Relaxed structures from a DFT study of an adlayer of CH3 on Al-terminated RuAl(100)

They can include metastable forms and reference structures, such as a clean host or a free molecule. Learned potentials proposed many of the starting structures, and made any amorphous part.

A slab (Al48C7H21Ru36), relaxed in rev-vdW-DF2 with the first 48 atoms held:
112
Lattice="10.7907 0 0 -4.1503 9.9606 0 0 0 25" pbc="T T F"
Al 0 0 6
Al 4.15 0.83 6
Al 8.3 1.66 6
Al 1.66 2.49 6
Al 5.81 3.32 6
Al -0.83 4.15 6
Al 3.32 4.98 6
Al 7.471 5.81 6
Al 0.83 6.64 6
Al 4.98 7.471 6
Al -1.66 8.3 6
Al 2.49 9.131 6
Ru 2.075 0.415 7.496
Ru 6.225 1.245 7.496
Ru -0.415 2.075 7.496
Ru 3.735 2.905 7.496
Ru 7.886 3.735 7.496
Ru 1.245 4.565 7.496
Ru 5.395 5.395 7.496
Ru -1.245 6.225 7.496
Ru 2.905 7.056 7.496
Ru 7.055 7.886 7.496
Ru 0.415 8.716 7.496
Ru 4.565 9.546 7.496
Al 0 0 8.993
Al 4.15 0.83 8.993
Al 8.3 1.66 8.993
Al 1.66 2.49 8.993
Al 5.81 3.32 8.993
Al -0.83 4.15 8.993
Al 3.32 4.98 8.993
Al 7.471 5.81 8.993
Al 0.83 6.64 8.993
Al 4.98 7.471 8.993
Al -1.66 8.3 8.993
Al 2.49 9.131 8.993
Ru 2.075 0.415 10.489
Ru 6.225 1.245 10.489
Ru -0.415 2.075 10.489
Ru 3.735 2.905 10.489
Ru 7.886 3.735 10.489
Ru 1.245 4.565 10.489
Ru 5.395 5.395 10.489
Ru -1.245 6.225 10.489
Ru 2.905 7.056 10.489
Ru 7.055 7.886 10.489
Ru 0.415 8.716 10.489
Ru 4.565 9.546 10.489
Al 4.162 0.836 11.987
Al 8.294 1.666 11.981
Al 1.645 2.506 11.992
Al 5.787 3.337 11.985
Al -0.81 4.156 11.973
Al 3.343 4.967 12.004
Al 7.468 5.797 11.989
Al 0.838 6.635 12.002
Al 4.96 7.476 11.992
Al -1.677 8.311 11.969
Al 2.491 9.11 11.971
Al -4.13 9.948 11.968
Ru 2.119 0.47 13.522
Ru 6.231 1.248 13.498
Ru -0.432 2.061 13.492
Ru 3.676 2.873 13.548
Ru 7.887 3.729 13.498
Ru -1.246 6.237 13.497
Ru 7.021 7.824 13.524
Ru 0.404 8.711 13.493
Ru 4.571 9.569 13.484
Ru 1.306 4.588 13.554
Ru 5.4 5.463 13.557
Ru 2.909 6.992 13.557
Al 5.781 3.339 14.727
Al -0.804 4.156 14.727
Al -1.69 8.32 14.742
Al 2.494 9.106 14.723
Al -4.119 9.94 14.728
Al 4.203 0.814 15.085
Al 8.285 1.666 15.067
Al 1.587 2.494 15.093
Al 3.378 4.94 15.12
Al 7.503 5.767 15.087
Al 0.808 6.654 15.085
Al 4.95 7.547 15.095
C 4.363 0.656 17.071
C 8.187 1.702 17.061
C 1.294 2.323 17.067
C 3.548 4.803 17.105
C 7.684 5.657 17.075
C 0.661 6.75 17.076
C 4.995 7.968 17.055
H 5.495 8.939 17.227
H 0.812 1.357 17.305
H 7.553 2.534 17.413
H 4.14 3.911 17.379
H 8.542 5.025 17.366
H -0.136 7.447 17.389
H 1.039 9.94 17.352
H 3.447 0.249 17.532
H 7.754 0.774 17.47
H 9.175 1.831 17.533
H 0.623 3.112 17.451
H 4.056 5.675 17.538
H 0.422 5.769 17.521
H 7.848 6.647 17.535
H 1.596 7.094 17.549
H 3.981 8.064 17.484
H 4.565 1.624 17.561
H 2.575 4.707 17.608
H 6.79 5.223 17.553
H 2.222 2.373 17.653
H 5.533 7.22 17.655

A slab (Al48C7H21Ru36), relaxed in rev-vdW-DF2 with the first 48 atoms held:
112
Lattice="10.7907 0 0 -4.1503 9.9606 0 0 0 25" pbc="T T F"
Al 0 0 6
Al 4.15 0.83 6
Al 8.3 1.66 6
Al 1.66 2.49 6
Al 5.81 3.32 6
Al -0.83 4.15 6
Al 3.32 4.98 6
Al 7.471 5.81 6
Al 0.83 6.64 6
Al 4.98 7.471 6
Al -1.66 8.3 6
Al 2.49 9.131 6
Ru 2.075 0.415 7.496
Ru 6.225 1.245 7.496
Ru -0.415 2.075 7.496
Ru 3.735 2.905 7.496
Ru 7.886 3.735 7.496
Ru 1.245 4.565 7.496
Ru 5.395 5.395 7.496
Ru -1.245 6.225 7.496
Ru 2.905 7.056 7.496
Ru 7.055 7.886 7.496
Ru 0.415 8.716 7.496
Ru 4.565 9.546 7.496
Al 0 0 8.993
Al 4.15 0.83 8.993
Al 8.3 1.66 8.993
Al 1.66 2.49 8.993
Al 5.81 3.32 8.993
Al -0.83 4.15 8.993
Al 3.32 4.98 8.993
Al 7.471 5.81 8.993
Al 0.83 6.64 8.993
Al 4.98 7.471 8.993
Al -1.66 8.3 8.993
Al 2.49 9.131 8.993
Ru 2.075 0.415 10.489
Ru 6.225 1.245 10.489
Ru -0.415 2.075 10.489
Ru 3.735 2.905 10.489
Ru 7.886 3.735 10.489
Ru 1.245 4.565 10.489
Ru 5.395 5.395 10.489
Ru -1.245 6.225 10.489
Ru 2.905 7.056 10.489
Ru 7.055 7.886 10.489
Ru 0.415 8.716 10.489
Ru 4.565 9.546 10.489
Al 0.002 0.006 11.981
Al 4.142 0.839 11.983
Al 8.288 1.641 11.97
Al 1.678 2.515 11.978
Al 5.822 3.332 11.989
Al -0.821 4.146 11.98
Al 3.309 4.967 12.002
Al 7.456 5.825 11.98
Al 0.84 6.658 11.991
Al 4.967 7.451 12.003
Al -1.671 8.283 11.969
Al 2.51 9.123 11.983
Ru 2.077 0.417 13.487
Ru 6.172 1.261 13.524
Ru -0.415 2.081 13.485
Ru 3.803 2.908 13.543
Ru 7.902 3.74 13.484
Ru 1.217 4.628 13.538
Ru -1.207 6.184 13.521
Ru 7.009 7.922 13.528
Ru 0.414 8.735 13.487
Ru 4.618 9.512 13.536
Ru 5.347 5.373 13.552
Ru 2.909 7.003 13.559
Al 8.285 1.639 14.727
Al 1.681 2.522 14.711
Al 7.462 5.827 14.734
Al -1.673 8.278 14.727
Al 2.51 9.127 14.74
Al 0.038 0.063 15.078
Al 4.107 0.817 15.085
Al 5.886 3.335 15.094
Al -0.832 4.109 15.082
Al 3.272 4.919 15.108
Al 0.819 6.716 15.094
Al 4.966 7.434 15.107
C 0.18 0.329 17.055
C 3.972 0.694 17.074
C 6.274 3.272 17.058
C -0.924 3.965 17.072
C 3.076 4.675 17.082
C 0.625 7.037 17.061
C 5.073 7.388 17.099
H 0.643 1.305 17.286
H 7.152 2.63 17.257
H 2.288 3.932 17.304
H -0.345 7.519 17.285
H 9.385 3.026 17.387
H 1.405 7.723 17.437
H -0.841 9.829 17.381
H 3.556 1.616 17.514
H 0.075 3.979 17.538
H 6.525 4.269 17.462
H -1.5 4.791 17.523
H 5.022 6.356 17.475
H 6.019 7.822 17.455
H -3.348 9.523 17.547
H 9.989 0.315 17.556
H 4.95 0.518 17.553
H 3.999 4.311 17.55
H 2.791 5.605 17.594
H 4.256 7.949 17.587
H 5.45 2.868 17.662
H 0.671 6.123 17.666

A slab (Al48C7H21Ru36), relaxed in rev-vdW-DF2 with the first 48 atoms held:
112
Lattice="10.7907 0 0 -4.1503 9.9606 0 0 0 25" pbc="T T F"
Al 0 0 6
Al 4.15 0.83 6
Al 8.3 1.66 6
Al 1.66 2.49 6
Al 5.81 3.32 6
Al -0.83 4.15 6
Al 3.32 4.98 6
Al 7.471 5.81 6
Al 0.83 6.64 6
Al 4.98 7.471 6
Al -1.66 8.3 6
Al 2.49 9.131 6
Ru 2.075 0.415 7.496
Ru 6.225 1.245 7.496
Ru -0.415 2.075 7.496
Ru 3.735 2.905 7.496
Ru 7.886 3.735 7.496
Ru 1.245 4.565 7.496
Ru 5.395 5.395 7.496
Ru -1.245 6.225 7.496
Ru 2.905 7.056 7.496
Ru 7.055 7.886 7.496
Ru 0.415 8.716 7.496
Ru 4.565 9.546 7.496
Al 0 0 8.993
Al 4.15 0.83 8.993
Al 8.3 1.66 8.993
Al 1.66 2.49 8.993
Al 5.81 3.32 8.993
Al -0.83 4.15 8.993
Al 3.32 4.98 8.993
Al 7.471 5.81 8.993
Al 0.83 6.64 8.993
Al 4.98 7.471 8.993
Al -1.66 8.3 8.993
Al 2.49 9.131 8.993
Ru 2.075 0.415 10.489
Ru 6.225 1.245 10.489
Ru -0.415 2.075 10.489
Ru 3.735 2.905 10.489
Ru 7.886 3.735 10.489
Ru 1.245 4.565 10.489
Ru 5.395 5.395 10.489
Ru -1.245 6.225 10.489
Ru 2.905 7.056 10.489
Ru 7.055 7.886 10.489
Ru 0.415 8.716 10.489
Ru 4.565 9.546 10.489
Al 4.146 0.827 11.976
Al 8.284 1.663 11.993
Al 1.639 2.496 11.973
Al 5.827 3.345 11.977
Al -0.822 4.134 11.993
Al 3.332 4.969 11.966
Al 7.485 5.813 12.007
Al 0.811 6.653 11.988
Al 4.971 7.485 11.989
Al -1.679 8.271 11.986
Al 2.509 9.135 11.966
Al -4.133 9.953 11.993
Ru 2.086 0.412 13.495
Ru 6.206 1.253 13.485
Ru -0.479 2.035 13.538
Ru 3.74 2.874 13.501
Ru 1.227 4.614 13.507
Ru 5.423 5.453 13.527
Ru 2.894 7.042 13.481
Ru 0.41 8.729 13.494
Ru 4.632 9.575 13.541
Ru 7.944 3.742 13.55
Ru -1.23 6.163 13.559
Ru 6.992 7.869 13.557
Al 1.625 2.503 14.718
Al 5.832 3.351 14.736
Al 3.332 4.964 14.743
Al -1.681 8.266 14.732
Al 2.518 9.136 14.71
Al 0.069 -0.001 15.104
Al 4.148 0.816 15.068
Al 8.224 1.641 15.096
Al -0.766 4.096 15.104
Al 7.492 5.805 15.107
Al 0.831 6.701 15.073
Al 4.906 7.498 15.098
C 0.36 0.033 17.082
C 4.103 0.908 17.062
C 7.872 1.514 17.064
C -0.37 3.906 17.061
C 7.427 5.679 17.098
C 0.928 6.971 17.052
C 4.582 7.484 17.071
H 0.7 3.659 17.206
H 7.126 0.727 17.273
H 1.478 7.897 17.295
H 0.637 1.042 17.434
H 3.11 1.224 17.422
H 6.402 5.474 17.445
H 4.078 6.552 17.385
H 3.923 8.315 17.378
H -2.965 9.319 17.373
H 4.837 1.632 17.453
H 7.452 2.454 17.464
H -0.951 3.102 17.531
H 8.068 4.867 17.468
H -0.075 7.069 17.501
H 0.17 9.9 17.543
H -0.55 4.827 17.632
H 1.44 6.15 17.579
H 7.753 6.608 17.599
H 8.764 1.276 17.66
H 5.503 7.57 17.662
H 6.116 9.683 17.656

A slab (Al48C7H21Ru36), relaxed in rev-vdW-DF2 with the first 48 atoms held:
112
Lattice="10.7907 0 0 -4.1503 9.9606 0 0 0 25" pbc="T T F"
Al 0 0 6
Al 4.15 0.83 6
Al 8.3 1.66 6
Al 1.66 2.49 6
Al 5.81 3.32 6
Al -0.83 4.15 6
Al 3.32 4.98 6
Al 7.471 5.81 6
Al 0.83 6.64 6
Al 4.98 7.471 6
Al -1.66 8.3 6
Al 2.49 9.131 6
Ru 2.075 0.415 7.496
Ru 6.225 1.245 7.496
Ru -0.415 2.075 7.496
Ru 3.735 2.905 7.496
Ru 7.886 3.735 7.496
Ru 1.245 4.565 7.496
Ru 5.395 5.395 7.496
Ru -1.245 6.225 7.496
Ru 2.905 7.056 7.496
Ru 7.055 7.886 7.496
Ru 0.415 8.716 7.496
Ru 4.565 9.546 7.496
Al 0 0 8.993
Al 4.15 0.83 8.993
Al 8.3 1.66 8.993
Al 1.66 2.49 8.993
Al 5.81 3.32 8.993
Al -0.83 4.15 8.993
Al 3.32 4.98 8.993
Al 7.471 5.81 8.993
Al 0.83 6.64 8.993
Al 4.98 7.471 8.993
Al -1.66 8.3 8.993
Al 2.49 9.131 8.993
Ru 2.075 0.415 10.489
Ru 6.225 1.245 10.489
Ru -0.415 2.075 10.489
Ru 3.735 2.905 10.489
Ru 7.886 3.735 10.489
Ru 1.245 4.565 10.489
Ru 5.395 5.395 10.489
Ru -1.245 6.225 10.489
Ru 2.905 7.056 10.489
Ru 7.055 7.886 10.489
Ru 0.415 8.716 10.489
Ru 4.565 9.546 10.489
Al 0.021 0.006 11.966
Al 4.167 0.822 11.989
Al 8.298 1.658 11.975
Al 1.642 2.494 11.994
Al 5.791 3.33 11.974
Al -0.813 4.176 11.979
Al 3.33 4.962 11.993
Al 7.481 5.798 11.97
Al 0.842 6.642 12.006
Al 4.964 7.478 11.987
Al -1.672 8.312 11.989
Al 2.471 9.103 11.982
Ru 2.144 0.443 13.542
Ru 6.236 1.244 13.493
Ru -0.433 2.084 13.49
Ru 3.673 2.86 13.531
Ru 7.893 3.704 13.503
Ru 5.372 5.442 13.522
Ru -1.216 6.284 13.538
Ru 2.923 6.995 13.549
Ru 7.04 7.871 13.482
Ru 0.35 8.701 13.549
Ru 4.561 9.558 13.486
Ru 1.304 4.577 13.552
Al 0.028 0.007 14.708
Al 5.776 3.332 14.721
Al -0.806 4.181 14.743
Al 7.48 5.794 14.748
Al 2.469 9.097 14.722
Al 4.222 0.826 15.102
Al 8.297 1.637 15.067
Al 1.586 2.476 15.095
Al 3.371 4.919 15.106
Al 0.859 6.646 15.106
Al 4.976 7.536 15.075
Al -1.741 8.328 15.098
C 4.537 0.818 17.079
C 8.251 1.666 17.063
C 1.276 2.365 17.07
C 3.727 4.673 17.061
C 0.904 6.668 17.1
C 5.019 7.85 17.052
C -2.114 8.299 17.065
H 4.129 3.659 17.233
H -3.074 8.793 17.292
H 5.314 8.891 17.271
H 0.886 1.371 17.353
H 5.203 1.641 17.387
H 7.768 2.586 17.437
H 0.524 3.105 17.399
H 4.477 5.389 17.424
H -2.202 7.262 17.436
H 0.885 9.842 17.387
H 7.683 0.817 17.48
H 9.259 1.631 17.507
H 0.558 5.712 17.531
H 1.926 6.832 17.475
H 0.269 7.461 17.517
H 4.029 7.702 17.516
H 5.729 7.198 17.585
H 3.614 0.901 17.672
H 2.179 2.538 17.671
H 2.837 4.77 17.699
H -1.348 8.798 17.675

A slab (Al48C8H24Ru36), relaxed in rev-vdW-DF2 with the first 48 atoms held:
116
Lattice="10.7907 0 0 -4.1503 9.9606 0 0 0 25" pbc="T T F"
Al 0 0 6
Al 4.15 0.83 6
Al 8.3 1.66 6
Al 1.66 2.49 6
Al 5.81 3.32 6
Al -0.83 4.15 6
Al 3.32 4.98 6
Al 7.471 5.81 6
Al 0.83 6.64 6
Al 4.98 7.471 6
Al -1.66 8.3 6
Al 2.49 9.131 6
Ru 2.075 0.415 7.496
Ru 6.225 1.245 7.496
Ru -0.415 2.075 7.496
Ru 3.735 2.905 7.496
Ru 7.886 3.735 7.496
Ru 1.245 4.565 7.496
Ru 5.395 5.395 7.496
Ru -1.245 6.225 7.496
Ru 2.905 7.056 7.496
Ru 7.055 7.886 7.496
Ru 0.415 8.716 7.496
Ru 4.565 9.546 7.496
Al 0 0 8.993
Al 4.15 0.83 8.993
Al 8.3 1.66 8.993
Al 1.66 2.49 8.993
Al 5.81 3.32 8.993
Al -0.83 4.15 8.993
Al 3.32 4.98 8.993
Al 7.471 5.81 8.993
Al 0.83 6.64 8.993
Al 4.98 7.471 8.993
Al -1.66 8.3 8.993
Al 2.49 9.131 8.993
Ru 2.075 0.415 10.489
Ru 6.225 1.245 10.489
Ru -0.415 2.075 10.489
Ru 3.735 2.905 10.489
Ru 7.886 3.735 10.489
Ru 1.245 4.565 10.489
Ru 5.395 5.395 10.489
Ru -1.245 6.225 10.489
Ru 2.905 7.056 10.489
Ru 7.055 7.886 10.489
Ru 0.415 8.716 10.489
Ru 4.565 9.546 10.489
Al 4.149 0.828 11.97
Al 8.284 1.666 11.984
Al 1.635 2.504 11.972
Al 5.83 3.35 11.975
Al -0.809 4.139 11.993
Al 3.332 4.967 11.984
Al 7.471 5.812 12.011
Al 0.818 6.655 11.988
Al 4.962 7.486 11.993
Al -1.68 8.271 11.98
Al 2.512 9.113 11.972
Al -4.131 9.955 11.988
Ru 2.092 0.415 13.483
Ru 6.208 1.243 13.475
Ru -0.482 2.042 13.529
Ru 3.74 2.888 13.475
Ru 7.951 3.747 13.538
Ru 1.257 4.639 13.523
Ru 5.381 5.461 13.538
Ru -1.234 6.16 13.548
Ru 2.901 6.981 13.529
Ru 6.99 7.871 13.547
Ru 0.409 8.731 13.483
Ru 4.629 9.585 13.523
Al 1.628 2.511 14.699
Al 5.832 3.353 14.712
Al -1.683 8.267 14.723
Al 2.522 9.109 14.699
Al 0.075 0.014 15.089
Al 4.152 0.834 15.057
Al 8.219 1.648 15.087
Al -0.752 4.106 15.104
Al 3.341 4.9 15.087
Al 7.466 5.804 15.096
Al 0.814 6.715 15.089
Al 4.91 7.526 15.104
C 7.821 1.56 17.047
C 3.413 4.499 17.047
C 0.409 0.131 17.058
C 4.172 0.86 17.05
C -0.441 3.943 17.071
C 7.402 5.71 17.088
C 0.793 7.067 17.058
C 4.64 7.752 17.071
H 7.057 0.791 17.255
H 0.836 1.112 17.328
H 2.997 3.498 17.256
H 0.636 3.809 17.276
H 1.536 7.838 17.329
H 4.1 8.693 17.275
H 4.744 1.715 17.445
H 7.405 2.515 17.414
H 4.455 4.481 17.414
H -0.192 7.445 17.384
H -3.013 9.327 17.385
H 3.156 0.93 17.47
H -0.964 3.079 17.501
H 7.844 4.773 17.457
H 6.367 5.757 17.456
H 4.045 6.936 17.503
H 0.475 9.907 17.468
H -0.757 4.837 17.627
H 7.953 6.538 17.569
H 5.586 7.805 17.627
H 8.693 1.327 17.675
H 2.864 5.215 17.676
H 1.013 6.181 17.668
H 6.147 9.955 17.668

A slab (Al48C8H24Ru36), relaxed in rev-vdW-DF2 with the first 48 atoms held:
116
Lattice="10.7907 0 0 -4.1503 9.9606 0 0 0 25" pbc="T T F"
Al 0 0 6
Al 4.15 0.83 6
Al 8.3 1.66 6
Al 1.66 2.49 6
Al 5.81 3.32 6
Al -0.83 4.15 6
Al 3.32 4.98 6
Al 7.471 5.81 6
Al 0.83 6.64 6
Al 4.98 7.471 6
Al -1.66 8.3 6
Al 2.49 9.131 6
Ru 2.075 0.415 7.496
Ru 6.225 1.245 7.496
Ru -0.415 2.075 7.496
Ru 3.735 2.905 7.496
Ru 7.886 3.735 7.496
Ru 1.245 4.565 7.496
Ru 5.395 5.395 7.496
Ru -1.245 6.225 7.496
Ru 2.905 7.056 7.496
Ru 7.055 7.886 7.496
Ru 0.415 8.716 7.496
Ru 4.565 9.546 7.496
Al 0 0 8.993
Al 4.15 0.83 8.993
Al 8.3 1.66 8.993
Al 1.66 2.49 8.993
Al 5.81 3.32 8.993
Al -0.83 4.15 8.993
Al 3.32 4.98 8.993
Al 7.471 5.81 8.993
Al 0.83 6.64 8.993
Al 4.98 7.471 8.993
Al -1.66 8.3 8.993
Al 2.49 9.131 8.993
Ru 2.075 0.415 10.489
Ru 6.225 1.245 10.489
Ru -0.415 2.075 10.489
Ru 3.735 2.905 10.489
Ru 7.886 3.735 10.489
Ru 1.245 4.565 10.489
Ru 5.395 5.395 10.489
Ru -1.245 6.225 10.489
Ru 2.905 7.056 10.489
Ru 7.055 7.886 10.489
Ru 0.415 8.716 10.489
Ru 4.565 9.546 10.489
Al 4.178 0.811 11.993
Al 8.304 1.658 11.984
Al 1.657 2.492 11.984
Al 5.783 3.339 11.994
Al -0.851 4.164 11.975
Al 3.341 4.967 11.975
Al 7.498 5.792 11.994
Al 0.833 6.638 11.984
Al 4.977 7.473 11.984
Al -1.688 8.319 11.994
Al 2.47 9.144 11.975
Al -4.13 9.947 11.975
Ru 2.133 0.459 13.527
Ru 6.243 1.315 13.527
Ru -0.415 2.075 13.488
Ru 3.718 2.835 13.527
Ru 7.828 3.692 13.528
Ru 1.245 4.565 13.488
Ru 5.453 5.439 13.527
Ru -1.228 6.296 13.527
Ru 2.905 7.056 13.488
Ru 7.038 7.816 13.527
Ru 0.358 8.672 13.527
Ru 4.566 9.546 13.488
Al -0.86 4.17 14.713
Al 3.35 4.96 14.713
Al 2.461 9.151 14.713
Al -4.12 9.941 14.713
Al 4.229 0.778 15.084
Al 8.336 1.635 15.081
Al 1.624 2.515 15.081
Al 5.732 3.373 15.084
Al 7.549 5.758 15.084
Al 0.866 6.615 15.081
Al 4.944 7.495 15.081
Al -1.738 8.353 15.084
C 4.576 0.551 17.041
C 5.387 3.603 17.041
C 7.897 5.531 17.041
C -2.084 8.584 17.041
C 8.538 1.492 17.064
C 1.421 2.656 17.064
C 1.067 6.473 17.064
C 4.742 7.636 17.064
H 9.463 0.946 17.322
H 5.566 0.957 17.295
H 0.499 3.207 17.322
H 4.397 3.198 17.297
H 7.894 4.462 17.301
H 5.392 4.672 17.299
H -1.904 5.938 17.294
H 1.989 5.921 17.323
H -3.073 8.178 17.297
H 3.819 8.186 17.323
H 0.423 9.443 17.301
H -2.079 9.652 17.299
H 7.708 0.943 17.539
H 2.254 3.198 17.542
H 0.234 5.93 17.54
H 5.574 8.18 17.541
H 1.348 1.675 17.561
H 8.604 2.472 17.564
H 4.671 6.655 17.562
H 1.14 7.453 17.563
H 3.846 1.046 17.699
H 6.117 3.108 17.699
H 7.166 6.025 17.7
H -1.352 8.09 17.699

A slab (Al48C8H24Ru36), relaxed in rev-vdW-DF2 with the first 48 atoms held:
116
Lattice="10.7907 0 0 -4.1503 9.9606 0 0 0 25" pbc="T T F"
Al 0 0 6
Al 4.15 0.83 6
Al 8.3 1.66 6
Al 1.66 2.49 6
Al 5.81 3.32 6
Al -0.83 4.15 6
Al 3.32 4.98 6
Al 7.471 5.81 6
Al 0.83 6.64 6
Al 4.98 7.471 6
Al -1.66 8.3 6
Al 2.49 9.131 6
Ru 2.075 0.415 7.496
Ru 6.225 1.245 7.496
Ru -0.415 2.075 7.496
Ru 3.735 2.905 7.496
Ru 7.886 3.735 7.496
Ru 1.245 4.565 7.496
Ru 5.395 5.395 7.496
Ru -1.245 6.225 7.496
Ru 2.905 7.056 7.496
Ru 7.055 7.886 7.496
Ru 0.415 8.716 7.496
Ru 4.565 9.546 7.496
Al 0 0 8.993
Al 4.15 0.83 8.993
Al 8.3 1.66 8.993
Al 1.66 2.49 8.993
Al 5.81 3.32 8.993
Al -0.83 4.15 8.993
Al 3.32 4.98 8.993
Al 7.471 5.81 8.993
Al 0.83 6.64 8.993
Al 4.98 7.471 8.993
Al -1.66 8.3 8.993
Al 2.49 9.131 8.993
Ru 2.075 0.415 10.489
Ru 6.225 1.245 10.489
Ru -0.415 2.075 10.489
Ru 3.735 2.905 10.489
Ru 7.886 3.735 10.489
Ru 1.245 4.565 10.489
Ru 5.395 5.395 10.489
Ru -1.245 6.225 10.489
Ru 2.905 7.056 10.489
Ru 7.055 7.886 10.489
Ru 0.415 8.716 10.489
Ru 4.565 9.546 10.489
Al 10.78 0.009 11.973
Al 4.138 0.839 11.986
Al 8.281 1.632 11.973
Al 1.679 2.519 11.973
Al 5.823 3.311 11.986
Al -0.82 4.142 11.973
Al 3.298 4.99 12.008
Al 7.453 5.82 11.968
Al 0.848 6.67 12.005
Al 4.963 7.441 12.005
Al -1.642 8.291 11.967
Al 2.513 9.121 12.008
Ru 2.062 0.415 13.473
Ru 6.158 1.222 13.537
Ru -0.415 2.075 13.474
Ru 3.803 2.929 13.537
Ru 7.898 3.736 13.473
Ru 1.213 4.629 13.532
Ru 5.347 5.351 13.53
Ru -1.22 6.182 13.492
Ru 7.031 7.929 13.492
Ru 0.464 8.759 13.53
Ru 4.598 9.483 13.532
Ru 2.905 7.055 13.596
Al 8.281 1.626 14.704
Al 1.679 2.524 14.704
Al 7.455 5.825 14.712
Al -1.644 8.287 14.712
Al 0.007 0.054 15.065
Al 4.072 0.844 15.093
Al 5.89 3.307 15.093
Al -0.837 4.097 15.065
Al 3.26 4.963 15.104
Al 0.791 6.709 15.092
Al 5.02 7.402 15.092
Al 2.551 9.148 15.105
C 0.132 0.261 17.047
C -0.961 3.893 17.047
C 0.303 6.942 17.026
C 5.508 7.172 17.026
C 3.694 0.871 17.057
C 6.267 3.277 17.058
C 3.048 4.815 17.087
H -0.797 6.892 17.135
H 6.609 7.209 17.132
C 2.766 9.293 17.087
H 0.579 1.234 17.31
H 2.935 1.637 17.299
H 7.035 2.52 17.297
H 9.392 2.916 17.313
H 2.166 4.198 17.332
H 3.65 9.907 17.331
H 6.661 4.245 17.413
H 5.176 6.196 17.406
H 0.625 7.923 17.401
H -0.863 9.868 17.408
H 9.937 0.22 17.538
H 0.023 3.946 17.539
H -1.594 4.664 17.516
H -3.394 9.445 17.518
H 3.914 4.349 17.573
H 2.893 5.797 17.559
H 2.918 8.31 17.558
H 1.902 9.762 17.575
H 4.572 1.1 17.676
H 5.391 3.034 17.674
H 0.713 6.177 17.701
H 5.11 7.945 17.697

A slab (Al48C8H24Ru36), relaxed in rev-vdW-DF2 with the first 48 atoms held:
116
Lattice="10.7907 0 0 -4.1503 9.9606 0 0 0 25" pbc="T T F"
Al 0 0 6
Al 4.15 0.83 6
Al 8.3 1.66 6
Al 1.66 2.49 6
Al 5.81 3.32 6
Al -0.83 4.15 6
Al 3.32 4.98 6
Al 7.471 5.81 6
Al 0.83 6.64 6
Al 4.98 7.471 6
Al -1.66 8.3 6
Al 2.49 9.131 6
Ru 2.075 0.415 7.496
Ru 6.225 1.245 7.496
Ru -0.415 2.075 7.496
Ru 3.735 2.905 7.496
Ru 7.886 3.735 7.496
Ru 1.245 4.565 7.496
Ru 5.395 5.395 7.496
Ru -1.245 6.225 7.496
Ru 2.905 7.056 7.496
Ru 7.055 7.886 7.496
Ru 0.415 8.716 7.496
Ru 4.565 9.546 7.496
Al 0 0 8.993
Al 4.15 0.83 8.993
Al 8.3 1.66 8.993
Al 1.66 2.49 8.993
Al 5.81 3.32 8.993
Al -0.83 4.15 8.993
Al 3.32 4.98 8.993
Al 7.471 5.81 8.993
Al 0.83 6.64 8.993
Al 4.98 7.471 8.993
Al -1.66 8.3 8.993
Al 2.49 9.131 8.993
Ru 2.075 0.415 10.489
Ru 6.225 1.245 10.489
Ru -0.415 2.075 10.489
Ru 3.735 2.905 10.489
Ru 7.886 3.735 10.489
Ru 1.245 4.565 10.489
Ru 5.395 5.395 10.489
Ru -1.245 6.225 10.489
Ru 2.905 7.056 10.489
Ru 7.055 7.886 10.489
Ru 0.415 8.716 10.489
Ru 4.565 9.546 10.489
Al 4.178 0.811 11.994
Al 8.304 1.658 11.984
Al 1.656 2.493 11.984
Al 5.782 3.339 11.994
Al -0.851 4.164 11.975
Al 3.341 4.966 11.975
Al 7.499 5.792 11.994
Al 0.834 6.638 11.984
Al 4.977 7.473 11.984
Al -1.688 8.319 11.994
Al 2.47 9.144 11.975
Al -4.13 9.947 11.975
Ru 2.134 0.459 13.527
Ru 6.243 1.316 13.528
Ru -0.415 2.075 13.488
Ru 3.717 2.834 13.528
Ru 7.827 3.692 13.527
Ru 1.245 4.565 13.488
Ru 5.454 5.439 13.528
Ru -1.227 6.296 13.528
Ru 2.905 7.056 13.488
Ru 7.037 7.815 13.528
Ru 0.357 8.672 13.527
Ru 4.565 9.546 13.488
Al -0.86 4.17 14.713
Al 3.351 4.96 14.713
Al 2.46 9.151 14.713
Al -4.12 9.94 14.713
Al 4.23 0.777 15.086
Al 8.337 1.636 15.082
Al 1.623 2.514 15.082
Al 5.731 3.373 15.086
Al 7.55 5.757 15.086
Al 0.867 6.616 15.082
Al 4.944 7.495 15.082
Al -1.74 8.354 15.086
C 4.575 0.546 17.043
C 5.386 3.605 17.043
C 7.895 5.526 17.043
C -2.085 8.585 17.043
C 8.544 1.502 17.065
C 1.417 2.649 17.065
C 1.073 6.482 17.065
C 4.737 7.629 17.065
H 9.417 0.877 17.323
H 5.561 0.958 17.299
H 4.399 3.192 17.299
H 0.544 3.273 17.323
H 7.898 4.457 17.298
H 5.383 4.674 17.298
H -1.909 5.938 17.299
H 1.946 5.856 17.323
H -3.071 8.172 17.299
H 3.865 8.255 17.323
H 0.428 9.437 17.298
H -2.088 9.654 17.298
H 1.254 1.67 17.546
H 8.706 2.48 17.546
H 4.574 6.65 17.546
H 1.237 7.461 17.546
H 7.672 1.041 17.558
H 2.288 3.11 17.558
H 0.201 6.022 17.559
H 5.609 8.089 17.558
H 3.84 1.033 17.701
H 6.121 3.117 17.701
H 7.16 6.014 17.701
H -1.349 8.097 17.701
